Relaxed surfaces of TaSe2 (P-3m1)

Miller indices refer to the conventional cell with roughly a = 3.5 Å, c = 6.7 Å. A slab's termination, or an adsorbate's site, needn't be the most stable one. Unless it was free, the lattice is the bulk crystal's, which may come from another functional.

A (0001) slab (4 Se and 2 Ta atoms), relaxed in RPBE:
6
Lattice="3.5051 0 0 -1.7526 3.0355 0 0 0 24.7639" pbc="T T F"
Se 1.753 1.012 6.476
Ta 0 0 8.14
Se 0 2.024 9.805
Se 1.753 1.012 14.959
Ta 0 0 16.624
Se 0 2.024 18.288

A (0001) slab with O added as an adsorbate (1 O, 12 Se and 6 Ta atoms), relaxed in RPBE with the first 9 atoms held:
19
Lattice="0 6.0711 0 -5.2577 3.0355 0 0 0 24.7639" pbc="T T F"
Se -1.753 1.012 5.226
Se -3.505 4.047 5.226
Se 0 4.047 5.226
Ta 0 0 6.89
Ta -1.753 3.036 6.89
Ta -3.505 6.071 6.89
Se -3.505 2.024 8.555
Se 0 2.024 8.555
Se -1.753 5.059 8.555
Se -3.467 4.008 13.695
Se 0 4.075 13.694
Se -1.791 7.044 13.695
Ta 0 0.085 15.371
Ta -1.664 2.968 15.371
Ta -3.594 6.003 15.371
Se -1.753 5.042 16.994
Se -3.505 8.078 16.994
Se 0 2.007 17.104
O 0 2.005 18.779

A (0001) slab (12 Se and 6 Ta atoms), relaxed in RPBE with the first 9 atoms held:
18
Lattice="0 6.0711 0 -5.2577 3.0355 0 0 0 24.7639" pbc="T T F"
Se -1.753 1.012 5.226
Se -3.505 4.047 5.226
Se 0 4.047 5.226
Ta 0 0 6.89
Ta -1.753 3.036 6.89
Ta -3.505 6.071 6.89
Se -3.505 2.024 8.555
Se 0 2.024 8.555
Se -1.753 5.059 8.555
Se -3.505 4.022 13.692
Se 0 4.023 13.692
Se -1.753 7.057 13.692
Ta -1.75 3.009 15.356
Ta -3.508 6.044 15.356
Ta 0 6.049 15.356
Se 0 1.998 17.023
Se -1.753 5.034 17.02
Se -3.505 8.069 17.02

A (0001) slab with O2H added as an adsorbate (1 H, 2 O, 12 Se and 6 Ta atoms), relaxed in RPBE with the first 9 atoms held:
21
Lattice="0 6.0711 0 -5.2577 3.0355 0 0 0 24.7639" pbc="T T F"
Se -1.753 1.012 5.226
Se -3.505 4.047 5.226
Se 0 4.047 5.226
Ta 0 0 6.89
Ta -1.753 3.036 6.89
Ta -3.505 6.071 6.89
Se -3.505 2.024 8.555
Se 0 2.024 8.555
Se -1.753 5.059 8.555
Se -1.999 1.287 13.689
Se -3.699 4.323 13.693
Se -0.221 4.36 13.662
Ta -0.224 0.328 15.359
Ta -1.907 3.31 15.358
Ta -3.795 6.35 15.36
Se -3.719 2.315 17.001
Se -0.216 2.283 17.016
Se -1.981 5.349 17.001
O -0.133 1.804 19.222
O -5.21 5.97 20.044
H -0.87 3.162 20.305
